Relaxed structures from a DFT study of the reaction SiH2Cl* → SiHCl* + H* (decomposition of an adsorbed fragment; the group's H moves to a surface Si atom that is three or more bonds from its site, and its Si atom bonds to a surface C atom that is two bonds from its site) at the two atoms of one dimer (Si-SiH2Cl and Si-Cl) on otherwise clean Si(001)-2×1, with one C atom in the nearest like top site that isn't bonded to the site

They can include metastable forms and reference structures, such as a clean host or a free molecule. Learned potentials proposed many of the starting structures, and made any amorphous part.

A slab (CCl2H34Si112), relaxed in r2SCAN+rVV10 with the first 64 atoms held:
149
Lattice="15.3748 0 0 0 15.3748 0 0 0 25" pbc="T T F"
H 1.922 0.789 6
H 5.766 0.789 6
H 9.609 0.789 6
H 13.453 0.789 6
H 1.922 3.055 6
H 5.766 3.055 6
H 9.609 3.055 6
H 13.453 3.055 6
H 1.922 4.633 6
H 5.766 4.633 6
H 9.609 4.633 6
H 13.453 4.633 6
H 1.922 6.899 6
H 5.766 6.899 6
H 9.609 6.899 6
H 13.453 6.899 6
H 1.922 8.476 6
H 5.766 8.476 6
H 9.609 8.476 6
H 13.453 8.476 6
H 1.922 10.742 6
H 5.766 10.742 6
H 9.609 10.742 6
H 13.453 10.742 6
H 1.922 12.32 6
H 5.766 12.32 6
H 9.609 12.32 6
H 13.453 12.32 6
H 1.922 14.586 6
H 5.766 14.586 6
H 9.609 14.586 6
H 13.453 14.586 6
Si 1.922 1.922 6.968
Si 5.766 1.922 6.968
Si 9.609 1.922 6.968
Si 13.453 1.922 6.968
Si 1.922 5.766 6.968
Si 5.766 5.766 6.968
Si 9.609 5.766 6.968
Si 13.453 5.766 6.968
Si 1.922 9.609 6.968
Si 5.766 9.609 6.968
Si 9.609 9.609 6.968
Si 13.453 9.609 6.968
Si 1.922 13.453 6.968
Si 5.766 13.453 6.968
Si 9.609 13.453 6.968
Si 13.453 13.453 6.968
Si 0 1.922 8.327
Si 3.844 1.922 8.327
Si 7.687 1.922 8.327
Si 11.531 1.922 8.327
Si 0 5.766 8.327
Si 3.844 5.766 8.327
Si 7.687 5.766 8.327
Si 11.531 5.766 8.327
Si 0 9.609 8.327
Si 3.844 9.609 8.327
Si 7.687 9.609 8.327
Si 11.531 9.609 8.327
Si 0 13.453 8.327
Si 3.844 13.453 8.327
Si 7.687 13.453 8.327
Si 11.531 13.453 8.327
Si 3.877 0.006 9.699
Si 15.316 -0.001 9.685
Si 3.893 3.843 9.669
Si 7.662 3.845 9.675
Si 11.587 3.846 9.672
Si 15.358 3.844 9.687
Si 3.876 7.681 9.697
Si 7.624 7.689 9.677
Si 11.567 7.692 9.672
Si 15.317 7.687 9.685
Si 3.903 11.533 9.681
Si 7.673 11.533 9.691
Si 11.58 11.53 9.697
Si 15.348 11.531 9.692
Si 7.621 15.371 9.68
Si 11.554 15.368 9.679
Si 1.897 0.002 10.942
Si 1.951 3.843 10.945
Si 9.634 3.858 10.918
Si 1.898 7.685 10.943
Si 9.595 7.735 10.9
Si 1.948 11.531 10.941
Si 9.582 15.324 10.92
Si 9.627 11.529 10.977
Si 5.769 3.838 11.115
Si 13.47 3.845 11.131
Si 13.43 7.691 11.147
Si 5.791 11.54 11.139
Si 13.425 15.367 11.145
Si 5.76 0.025 11.175
Si 5.762 7.661 11.167
Si 13.468 11.527 11.159
Si 9.569 1.893 12.176
Si 9.592 5.817 12.185
Si 1.926 1.92 12.274
Si 1.924 5.765 12.274
Si 1.918 9.609 12.268
Si 9.624 9.6 12.278
Si 1.92 13.454 12.267
Si 9.596 13.451 12.312
Si 13.463 1.927 12.539
Si 13.456 5.754 12.547
Si 5.75 9.61 12.535
Si 5.804 1.971 12.582
Si 5.793 5.711 12.569
Si 13.436 9.604 12.575
Si 5.768 13.461 12.56
Si 13.442 13.453 12.573
Si 11.386 1.895 13.711
Si 11.384 5.811 13.735
Si 0.109 1.81 13.81
Si 3.749 2.04 13.808
Si 7.889 2.123 13.785
Si 7.876 5.522 13.756
Si 3.748 5.645 13.808
Si 0.106 5.872 13.809
Si 0.105 9.497 13.807
Si 7.778 9.527 13.768
Si 3.733 9.717 13.802
Si 11.39 9.663 13.822
Si 3.735 13.349 13.803
Si 0.109 13.559 13.808
Si 7.773 13.619 13.849
Si 11.418 13.328 13.856
C 8.521 3.834 14.3
Si 10.307 3.847 14.392
Si 2.864 0.01 14.539
Si 0.987 3.842 14.543
Si 2.865 7.679 14.535
Si 0.992 11.527 14.54
Si 10.44 15.318 14.547
Si 8.688 11.563 14.564
Si 8.375 7.55 14.975
Si 10.77 7.703 14.977
Si 8.246 0.169 15.209
Si 3.206 3.843 15.272
Si 0.64 7.685 15.265
Si 3.218 11.533 15.263
Si 10.9 11.495 15.264
Si 0.637 15.372 15.269
Cl 11.517 7.629 16.916
Si 7.519 7.653 17.143
H 6.053 7.894 17.098
H 8.161 8.714 17.955
Cl 7.833 5.834 18.057

A slab (CCl2H34Si112), relaxed in r2SCAN+rVV10 with the first 64 atoms held:
149
Lattice="15.3748 0 0 0 15.3748 0 0 0 25" pbc="T T F"
H 1.922 0.789 6
H 5.766 0.789 6
H 9.609 0.789 6
H 13.453 0.789 6
H 1.922 3.055 6
H 5.766 3.055 6
H 9.609 3.055 6
H 13.453 3.055 6
H 1.922 4.633 6
H 5.766 4.633 6
H 9.609 4.633 6
H 13.453 4.633 6
H 1.922 6.899 6
H 5.766 6.899 6
H 9.609 6.899 6
H 13.453 6.899 6
H 1.922 8.476 6
H 5.766 8.476 6
H 9.609 8.476 6
H 13.453 8.476 6
H 1.922 10.742 6
H 5.766 10.742 6
H 9.609 10.742 6
H 13.453 10.742 6
H 1.922 12.32 6
H 5.766 12.32 6
H 9.609 12.32 6
H 13.453 12.32 6
H 1.922 14.586 6
H 5.766 14.586 6
H 9.609 14.586 6
H 13.453 14.586 6
Si 1.922 1.922 6.968
Si 5.766 1.922 6.968
Si 9.609 1.922 6.968
Si 13.453 1.922 6.968
Si 1.922 5.766 6.968
Si 5.766 5.766 6.968
Si 9.609 5.766 6.968
Si 13.453 5.766 6.968
Si 1.922 9.609 6.968
Si 5.766 9.609 6.968
Si 9.609 9.609 6.968
Si 13.453 9.609 6.968
Si 1.922 13.453 6.968
Si 5.766 13.453 6.968
Si 9.609 13.453 6.968
Si 13.453 13.453 6.968
Si 0 1.922 8.327
Si 3.844 1.922 8.327
Si 7.687 1.922 8.327
Si 11.531 1.922 8.327
Si 0 5.766 8.327
Si 3.844 5.766 8.327
Si 7.687 5.766 8.327
Si 11.531 5.766 8.327
Si 0 9.609 8.327
Si 3.844 9.609 8.327
Si 7.687 9.609 8.327
Si 11.531 9.609 8.327
Si 0 13.453 8.327
Si 3.844 13.453 8.327
Si 7.687 13.453 8.327
Si 11.531 13.453 8.327
Si 3.889 0.006 9.701
Si 15.33 0.004 9.681
Si 3.873 3.848 9.679
Si 7.638 3.848 9.681
Si 11.563 3.846 9.698
Si 15.345 3.842 9.698
Si 3.865 7.674 9.693
Si 7.618 7.688 9.674
Si 11.6 7.68 9.656
Si 15.345 7.682 9.674
Si 3.872 11.537 9.669
Si 7.638 11.534 9.671
Si 11.591 11.544 9.682
Si 15.36 11.538 9.686
Si 7.645 15.362 9.705
Si 11.567 15.363 9.695
Si 1.911 0.008 10.94
Si 9.622 7.675 10.852
Si 9.611 11.546 10.908
Si 1.933 3.859 10.965
Si 9.589 3.855 10.951
Si 1.903 7.682 10.96
Si 1.939 11.517 10.962
Si 9.612 15.295 10.977
Si 13.446 0.02 11.149
Si 5.753 3.871 11.129
Si 13.465 7.671 11.122
Si 5.751 11.54 11.11
Si 13.478 11.546 11.141
Si 5.78 0.029 11.19
Si 13.452 3.849 11.158
Si 5.748 7.647 11.156
Si 9.657 9.591 12.12
Si 9.598 1.876 12.228
Si 9.569 5.827 12.243
Si 1.917 1.922 12.271
Si 1.932 5.769 12.298
Si 1.946 9.603 12.288
Si 1.914 13.459 12.257
Si 9.565 13.366 12.368
Si 5.682 9.61 12.479
Si 13.554 9.602 12.499
Si 13.445 1.938 12.585
Si 5.768 1.995 12.58
Si 5.754 5.733 12.618
Si 13.48 5.768 12.568
Si 5.726 13.446 12.552
Si 13.484 13.473 12.558
Si 7.799 9.548 13.484
Si 11.487 9.575 13.632
Si 0.116 1.833 13.815
Si 11.365 1.85 13.803
Si 3.728 2.06 13.82
Si 7.834 2.252 13.797
Si 7.843 5.588 13.843
Si 3.698 5.737 13.83
Si 11.393 5.844 13.754
Si 0.121 5.914 13.844
Si 0.146 9.47 13.834
Si 3.712 9.633 13.82
Si 3.711 13.351 13.803
Si 0.13 13.569 13.816
Si 7.708 13.415 13.884
Si 11.465 13.593 13.854
C 8.531 3.902 14.361
Si 10.331 3.869 14.434
Si 2.865 0.02 14.541
Si 0.988 3.876 14.539
Si 0.996 11.517 14.524
Si 10.66 11.54 14.513
Si 8.618 0.142 14.605
Si 10.737 7.771 14.939
Si 3.089 7.69 15.018
Si 8.355 7.773 14.965
Si 8.353 11.333 14.969
Si 10.845 0.039 15.232
Si 3.202 3.88 15.245
Si 3.218 11.51 15.212
Si 0.642 0.015 15.267
Si 0.655 7.694 15.343
H 3.749 7.699 16.359
H 6.203 9.629 16.371
Si 7.691 9.547 16.451
Cl 11.543 7.829 16.849
Cl 8.219 9.577 18.442

A slab (CCl2H34Si112), relaxed in r2SCAN+rVV10 with the first 64 atoms held:
149
Lattice="15.3748 0 0 0 15.3748 0 0 0 25" pbc="T T F"
H 1.922 0.789 6
H 5.766 0.789 6
H 9.609 0.789 6
H 13.453 0.789 6
H 1.922 3.055 6
H 5.766 3.055 6
H 9.609 3.055 6
H 13.453 3.055 6
H 1.922 4.633 6
H 5.766 4.633 6
H 9.609 4.633 6
H 13.453 4.633 6
H 1.922 6.899 6
H 5.766 6.899 6
H 9.609 6.899 6
H 13.453 6.899 6
H 1.922 8.476 6
H 5.766 8.476 6
H 9.609 8.476 6
H 13.453 8.476 6
H 1.922 10.742 6
H 5.766 10.742 6
H 9.609 10.742 6
H 13.453 10.742 6
H 1.922 12.32 6
H 5.766 12.32 6
H 9.609 12.32 6
H 13.453 12.32 6
H 1.922 14.586 6
H 5.766 14.586 6
H 9.609 14.586 6
H 13.453 14.586 6
Si 1.922 1.922 6.968
Si 5.766 1.922 6.968
Si 9.609 1.922 6.968
Si 13.453 1.922 6.968
Si 1.922 5.766 6.968
Si 5.766 5.766 6.968
Si 9.609 5.766 6.968
Si 13.453 5.766 6.968
Si 1.922 9.609 6.968
Si 5.766 9.609 6.968
Si 9.609 9.609 6.968
Si 13.453 9.609 6.968
Si 1.922 13.453 6.968
Si 5.766 13.453 6.968
Si 9.609 13.453 6.968
Si 13.453 13.453 6.968
Si 0 1.922 8.327
Si 3.844 1.922 8.327
Si 7.687 1.922 8.327
Si 11.531 1.922 8.327
Si 0 5.766 8.327
Si 3.844 5.766 8.327
Si 7.687 5.766 8.327
Si 11.531 5.766 8.327
Si 0 9.609 8.327
Si 3.844 9.609 8.327
Si 7.687 9.609 8.327
Si 11.531 9.609 8.327
Si 0 13.453 8.327
Si 3.844 13.453 8.327
Si 7.687 13.453 8.327
Si 11.531 13.453 8.327
Si 3.886 0.004 9.699
Si 15.326 0.002 9.68
Si 3.881 3.847 9.681
Si 7.646 3.849 9.683
Si 15.354 3.844 9.695
Si 11.572 3.852 9.688
Si 3.867 7.674 9.691
Si 7.624 7.689 9.679
Si 11.596 7.681 9.659
Si 15.342 7.681 9.676
Si 3.881 11.538 9.673
Si 7.647 11.535 9.676
Si 11.595 11.54 9.677
Si 15.367 11.535 9.684
Si 7.632 15.363 9.701
Si 11.544 15.363 9.701
Si 1.907 0.007 10.936
Si 9.608 3.879 10.941
Si 9.627 7.688 10.869
Si 9.625 11.554 10.911
Si 1.938 3.855 10.966
Si 1.903 7.682 10.957
Si 1.944 11.52 10.963
Si 9.583 15.312 10.989
Si 13.433 0.011 11.139
Si 5.76 3.858 11.135
Si 13.46 3.854 11.145
Si 13.459 7.668 11.126
Si 5.76 11.543 11.12
Si 13.482 11.534 11.13
Si 5.768 0.022 11.191
Si 5.747 7.643 11.153
Si 9.652 9.608 12.139
Si 9.561 1.915 12.214
Si 1.918 1.917 12.272
Si 1.932 5.769 12.295
Si 9.562 5.833 12.251
Si 1.947 9.602 12.287
Si 1.914 13.463 12.257
Si 9.522 13.377 12.368
Si 5.682 9.603 12.475
Si 13.547 9.599 12.506
Si 13.501 13.459 12.538
Si 13.47 1.935 12.555
Si 5.78 1.979 12.587
Si 5.753 5.728 12.612
Si 13.472 5.762 12.572
Si 5.738 13.446 12.568
Si 7.788 9.539 13.499
Si 11.387 1.933 13.746
Si 11.486 9.549 13.66
Si 0.118 1.821 13.818
Si 3.733 2.046 13.816
Si 7.856 2.169 13.802
Si 7.83 5.571 13.846
Si 3.699 5.734 13.827
Si 11.385 5.835 13.769
Si 0.119 5.902 13.838
Si 0.145 9.467 13.832
Si 3.714 9.63 13.818
Si 3.712 13.354 13.802
Si 11.481 13.452 13.827
Si 0.132 13.564 13.818
Si 7.713 13.471 13.923
C 8.493 3.872 14.357
Si 10.285 3.883 14.427
Si 2.855 0.015 14.546
Si 0.991 3.866 14.534
Si 1 11.511 14.523
Si 10.573 11.465 14.538
Si 10.388 15.373 14.553
Si 3.094 7.686 15.016
Si 10.719 7.749 14.956
Si 8.336 7.752 14.971
Si 8.263 11.334 14.997
Si 8.205 0.13 15.109
Si 3.203 3.871 15.232
Si 3.219 11.509 15.206
Si 0.629 0.007 15.281
Si 0.66 7.686 15.327
H 3.749 7.694 16.36
H 6.163 9.567 16.373
Si 7.652 9.512 16.458
Cl 11.521 7.818 16.867
Cl 8.171 9.534 18.452

A slab (CCl2H34Si112), relaxed in r2SCAN+rVV10 with the first 64 atoms held:
149
Lattice="15.3748 0 0 0 15.3748 0 0 0 25" pbc="T T F"
H 1.922 0.789 6
H 5.766 0.789 6
H 9.609 0.789 6
H 13.453 0.789 6
H 1.922 3.055 6
H 5.766 3.055 6
H 9.609 3.055 6
H 13.453 3.055 6
H 1.922 4.633 6
H 5.766 4.633 6
H 9.609 4.633 6
H 13.453 4.633 6
H 1.922 6.899 6
H 5.766 6.899 6
H 9.609 6.899 6
H 13.453 6.899 6
H 1.922 8.476 6
H 5.766 8.476 6
H 9.609 8.476 6
H 13.453 8.476 6
H 1.922 10.742 6
H 5.766 10.742 6
H 9.609 10.742 6
H 13.453 10.742 6
H 1.922 12.32 6
H 5.766 12.32 6
H 9.609 12.32 6
H 13.453 12.32 6
H 1.922 14.586 6
H 5.766 14.586 6
H 9.609 14.586 6
H 13.453 14.586 6
Si 1.922 1.922 6.968
Si 5.766 1.922 6.968
Si 9.609 1.922 6.968
Si 13.453 1.922 6.968
Si 1.922 5.766 6.968
Si 5.766 5.766 6.968
Si 9.609 5.766 6.968
Si 13.453 5.766 6.968
Si 1.922 9.609 6.968
Si 5.766 9.609 6.968
Si 9.609 9.609 6.968
Si 13.453 9.609 6.968
Si 1.922 13.453 6.968
Si 5.766 13.453 6.968
Si 9.609 13.453 6.968
Si 13.453 13.453 6.968
Si 0 1.922 8.327
Si 3.844 1.922 8.327
Si 7.687 1.922 8.327
Si 11.531 1.922 8.327
Si 0 5.766 8.327
Si 3.844 5.766 8.327
Si 7.687 5.766 8.327
Si 11.531 5.766 8.327
Si 0 9.609 8.327
Si 3.844 9.609 8.327
Si 7.687 9.609 8.327
Si 11.531 9.609 8.327
Si 0 13.453 8.327
Si 3.844 13.453 8.327
Si 7.687 13.453 8.327
Si 11.531 13.453 8.327
Si 3.885 0.002 9.707
Si 7.633 -0.001 9.698
Si 15.313 -0.001 9.686
Si 3.889 3.846 9.671
Si 7.644 3.847 9.67
Si 15.354 3.844 9.684
Si 11.582 3.852 9.68
Si 3.871 7.674 9.685
Si 7.631 7.682 9.676
Si 11.585 7.676 9.662
Si 15.328 7.685 9.678
Si 3.9 11.538 9.672
Si 7.678 11.536 9.688
Si 11.592 11.542 9.686
Si 15.356 11.534 9.69
Si 11.531 15.366 9.707
Si 1.898 -0.001 10.942
Si 1.944 3.843 10.944
Si 9.608 3.875 10.918
Si 1.903 7.689 10.943
Si 9.619 7.703 10.885
Si 1.954 11.533 10.941
Si 9.643 11.573 10.953
Si 9.569 15.322 11.002
Si 5.765 3.844 11.122
Si 13.468 3.845 11.134
Si 5.751 7.652 11.142
Si 13.447 7.693 11.133
Si 13.478 11.534 11.149
Si 5.781 11.552 11.118
Si 5.772 0.004 11.196
Si 13.421 15.359 11.151
Si 9.565 1.941 12.212
Si 9.555 5.815 12.232
Si 9.714 9.612 12.167
Si 1.924 1.92 12.269
Si 1.918 5.766 12.27
Si 1.938 9.611 12.272
Si 1.917 13.454 12.273
Si 9.55 13.422 12.408
Si 13.471 1.928 12.537
Si 13.465 5.761 12.537
Si 5.747 9.607 12.466
Si 13.466 9.605 12.547
Si 5.788 1.972 12.576
Si 5.78 5.722 12.579
Si 5.785 13.433 12.598
Si 13.429 13.447 12.582
Si 7.847 9.552 13.496
Si 11.393 5.829 13.732
Si 0.114 1.811 13.813
Si 11.415 1.881 13.755
Si 3.74 2.038 13.807
Si 7.858 2.111 13.789
Si 3.735 5.648 13.805
Si 7.839 5.603 13.839
Si 0.107 5.88 13.816
Si 0.117 9.502 13.798
Si 3.766 9.718 13.798
Si 11.43 9.685 13.759
Si 3.736 13.339 13.804
Si 0.102 13.556 13.81
Si 11.413 13.278 13.875
Si 7.757 13.429 13.963
Si 10.345 3.846 14.342
Si 0.983 3.846 14.546
Si 2.873 7.691 14.529
Si 0.998 11.529 14.541
Si 2.87 15.373 14.54
C 8.435 3.855 14.589
Si 10.464 15.293 14.57
Si 10.756 7.754 14.932
Si 8.366 7.749 14.968
Si 8.476 11.294 15
Si 8.258 0.125 15.121
Si 3.203 3.843 15.271
Si 0.649 7.697 15.264
Si 10.884 11.43 15.256
Si 3.225 11.525 15.263
Si 0.643 15.369 15.264
H 8.209 3.833 15.664
H 6.124 9.535 16.217
Si 7.607 9.539 16.411
Cl 11.549 7.661 16.852
Cl 7.942 9.468 18.45

A slab (CCl2H34Si112), relaxed in r2SCAN+rVV10 with the first 64 atoms held:
149
Lattice="15.3748 0 0 0 15.3748 0 0 0 25" pbc="T T F"
H 1.922 0.789 6
H 5.766 0.789 6
H 9.609 0.789 6
H 13.453 0.789 6
H 1.922 3.055 6
H 5.766 3.055 6
H 9.609 3.055 6
H 13.453 3.055 6
H 1.922 4.633 6
H 5.766 4.633 6
H 9.609 4.633 6
H 13.453 4.633 6
H 1.922 6.899 6
H 5.766 6.899 6
H 9.609 6.899 6
H 13.453 6.899 6
H 1.922 8.476 6
H 5.766 8.476 6
H 9.609 8.476 6
H 13.453 8.476 6
H 1.922 10.742 6
H 5.766 10.742 6
H 9.609 10.742 6
H 13.453 10.742 6
H 1.922 12.32 6
H 5.766 12.32 6
H 9.609 12.32 6
H 13.453 12.32 6
H 1.922 14.586 6
H 5.766 14.586 6
H 9.609 14.586 6
H 13.453 14.586 6
Si 1.922 1.922 6.968
Si 5.766 1.922 6.968
Si 9.609 1.922 6.968
Si 13.453 1.922 6.968
Si 1.922 5.766 6.968
Si 5.766 5.766 6.968
Si 9.609 5.766 6.968
Si 13.453 5.766 6.968
Si 1.922 9.609 6.968
Si 5.766 9.609 6.968
Si 9.609 9.609 6.968
Si 13.453 9.609 6.968
Si 1.922 13.453 6.968
Si 5.766 13.453 6.968
Si 9.609 13.453 6.968
Si 13.453 13.453 6.968
Si 0 1.922 8.327
Si 3.844 1.922 8.327
Si 7.687 1.922 8.327
Si 11.531 1.922 8.327
Si 0 5.766 8.327
Si 3.844 5.766 8.327
Si 7.687 5.766 8.327
Si 11.531 5.766 8.327
Si 0 9.609 8.327
Si 3.844 9.609 8.327
Si 7.687 9.609 8.327
Si 11.531 9.609 8.327
Si 0 13.453 8.327
Si 3.844 13.453 8.327
Si 7.687 13.453 8.327
Si 11.531 13.453 8.327
Si 11.637 3.832 9.637
Si 3.881 0.012 9.709
Si 7.619 0.004 9.693
Si 11.524 0.005 9.699
Si 15.306 0.002 9.686
Si 0.004 3.84 9.678
Si 3.891 3.836 9.661
Si 7.662 3.84 9.663
Si 3.87 7.687 9.69
Si 7.622 7.691 9.671
Si 11.568 7.702 9.666
Si 15.321 7.69 9.68
Si 3.909 11.529 9.695
Si 7.668 11.528 9.701
Si 11.552 11.522 9.718
Si 15.341 11.531 9.694
Si 9.675 3.803 10.832
Si 1.891 0.002 10.939
Si 1.962 3.84 10.949
Si 1.899 7.685 10.942
Si 9.593 7.744 10.887
Si 1.943 11.531 10.941
Si 9.554 0.007 10.98
Si 9.595 11.505 11.027
Si 13.408 0.001 11.146
Si 5.765 3.827 11.096
Si 13.501 3.837 11.113
Si 13.434 7.697 11.133
Si 5.768 0.047 11.203
Si 5.754 7.678 11.151
Si 5.802 11.533 11.174
Si 13.455 11.527 11.162
Si 9.732 5.761 12.023
Si 1.919 1.917 12.277
Si 9.554 1.967 12.253
Si 1.944 5.766 12.273
Si 1.911 9.608 12.268
Si 1.913 13.455 12.266
Si 9.568 13.463 12.322
Si 9.565 9.556 12.362
Si 13.444 1.939 12.539
Si 5.782 5.713 12.504
Si 13.49 5.753 12.503
Si 5.818 2.011 12.631
Si 5.76 9.586 12.584
Si 13.43 9.6 12.576
Si 5.765 13.475 12.58
Si 13.433 13.459 12.568
Si 7.965 5.557 13.444
Si 11.422 5.748 13.639
Si 11.38 2.01 13.745
Si 0.087 1.797 13.8
Si 3.739 2.045 13.82
Si 3.765 5.647 13.813
Si 0.112 5.88 13.785
Si 0.1 9.49 13.81
Si 11.388 9.624 13.841
Si 3.721 9.716 13.805
Si 3.723 13.353 13.806
Si 11.398 13.38 13.834
Si 0.099 13.559 13.804
Si 7.897 2.273 13.902
Si 7.741 9.42 13.931
Si 7.77 13.64 13.87
Si 2.849 0.013 14.543
Si 0.949 3.835 14.505
Si 2.864 7.675 14.536
Si 0.98 11.524 14.537
Si 10.496 0.038 14.568
C 8.473 4.056 14.62
Si 8.613 11.535 14.624
Si 10.437 3.931 14.775
Si 10.82 7.6 14.919
Si 8.442 7.301 14.971
Si 8.303 0.226 15.185
Si 3.145 3.847 15.247
Si 10.834 11.51 15.166
Si 0.637 7.674 15.266
Si 3.204 11.534 15.264
Si 0.62 15.371 15.271
Si 8.009 5.168 16.118
H 10.761 3.944 16.229
Cl 6.012 4.991 16.597
Cl 11.619 7.45 16.837
H 8.758 4.888 17.368

A slab (CCl2H34Si112), relaxed in r2SCAN+rVV10 with the first 64 atoms held:
149
Lattice="15.3748 0 0 0 15.3748 0 0 0 25" pbc="T T F"
H 1.922 0.789 6
H 5.766 0.789 6
H 9.609 0.789 6
H 13.453 0.789 6
H 1.922 3.055 6
H 5.766 3.055 6
H 9.609 3.055 6
H 13.453 3.055 6
H 1.922 4.633 6
H 5.766 4.633 6
H 9.609 4.633 6
H 13.453 4.633 6
H 1.922 6.899 6
H 5.766 6.899 6
H 9.609 6.899 6
H 13.453 6.899 6
H 1.922 8.476 6
H 5.766 8.476 6
H 9.609 8.476 6
H 13.453 8.476 6
H 1.922 10.742 6
H 5.766 10.742 6
H 9.609 10.742 6
H 13.453 10.742 6
H 1.922 12.32 6
H 5.766 12.32 6
H 9.609 12.32 6
H 13.453 12.32 6
H 1.922 14.586 6
H 5.766 14.586 6
H 9.609 14.586 6
H 13.453 14.586 6
Si 1.922 1.922 6.968
Si 5.766 1.922 6.968
Si 9.609 1.922 6.968
Si 13.453 1.922 6.968
Si 1.922 5.766 6.968
Si 5.766 5.766 6.968
Si 9.609 5.766 6.968
Si 13.453 5.766 6.968
Si 1.922 9.609 6.968
Si 5.766 9.609 6.968
Si 9.609 9.609 6.968
Si 13.453 9.609 6.968
Si 1.922 13.453 6.968
Si 5.766 13.453 6.968
Si 9.609 13.453 6.968
Si 13.453 13.453 6.968
Si 0 1.922 8.327
Si 3.844 1.922 8.327
Si 7.687 1.922 8.327
Si 11.531 1.922 8.327
Si 0 5.766 8.327
Si 3.844 5.766 8.327
Si 7.687 5.766 8.327
Si 11.531 5.766 8.327
Si 0 9.609 8.327
Si 3.844 9.609 8.327
Si 7.687 9.609 8.327
Si 11.531 9.609 8.327
Si 0 13.453 8.327
Si 3.844 13.453 8.327
Si 7.687 13.453 8.327
Si 11.531 13.453 8.327
Si 11.638 3.832 9.638
Si 3.879 0.011 9.709
Si 7.622 0.004 9.692
Si 11.528 0.006 9.702
Si 15.305 0.003 9.69
Si 0.001 3.841 9.68
Si 3.889 3.836 9.657
Si 7.666 3.841 9.662
Si 3.866 7.688 9.688
Si 7.623 7.691 9.669
Si 11.572 7.702 9.668
Si 15.318 7.689 9.684
Si 3.907 11.529 9.695
Si 7.667 11.527 9.7
Si 11.551 11.522 9.718
Si 15.337 11.53 9.695
Si 9.677 3.805 10.834
Si 1.891 0.003 10.943
Si 1.962 3.842 10.946
Si 1.898 7.687 10.945
Si 9.594 7.745 10.885
Si 1.94 11.532 10.941
Si 9.558 0.005 10.978
Si 9.594 11.503 11.026
Si 5.763 3.823 11.086
Si 13.499 3.838 11.119
Si 5.752 7.684 11.141
Si 13.435 7.69 11.144
Si 5.767 0.042 11.195
Si 13.409 0.008 11.157
Si 5.801 11.533 11.17
Si 13.452 11.525 11.166
Si 9.752 5.765 12.024
Si 1.923 1.922 12.277
Si 9.561 1.965 12.251
Si 1.951 5.766 12.273
Si 1.907 9.611 12.27
Si 1.911 13.454 12.268
Si 9.568 13.461 12.32
Si 9.562 9.555 12.361
Si 5.783 5.716 12.48
Si 13.492 5.746 12.522
Si 13.442 1.949 12.557
Si 5.815 2.004 12.615
Si 5.759 9.588 12.579
Si 13.424 9.597 12.584
Si 5.765 13.473 12.577
Si 13.429 13.459 12.572
Si 7.961 5.552 13.411
Si 11.416 5.742 13.663
Si 0.1 1.819 13.812
Si 3.747 2.048 13.814
Si 11.371 2.023 13.765
Si 3.781 5.653 13.805
Si 0.128 5.866 13.798
Si 0.095 9.492 13.814
Si 11.378 9.616 13.849
Si 3.721 9.722 13.801
Si 3.724 13.355 13.803
Si 11.393 13.381 13.836
Si 0.096 13.558 13.807
Si 7.886 2.263 13.881
Si 7.735 9.408 13.926
Si 7.769 13.634 13.865
Si 2.857 0.017 14.542
Si 0.999 3.841 14.543
Si 2.871 7.679 14.53
Si 0.978 11.526 14.541
Si 10.491 0.041 14.568
C 8.441 4.044 14.597
Si 8.612 11.524 14.619
Si 10.396 3.937 14.799
Si 10.8 7.594 14.938
Si 8.416 7.283 14.975
Si 8.295 0.223 15.176
Si 10.832 11.508 15.168
Si 0.63 0.001 15.26
Si 3.219 3.853 15.27
Si 0.648 7.674 15.261
Si 3.204 11.537 15.262
H 6.258 5.117 15.948
Si 7.745 5.156 16.001
H 10.712 3.95 16.251
Cl 11.602 7.464 16.852
Cl 8.29 4.66 17.921
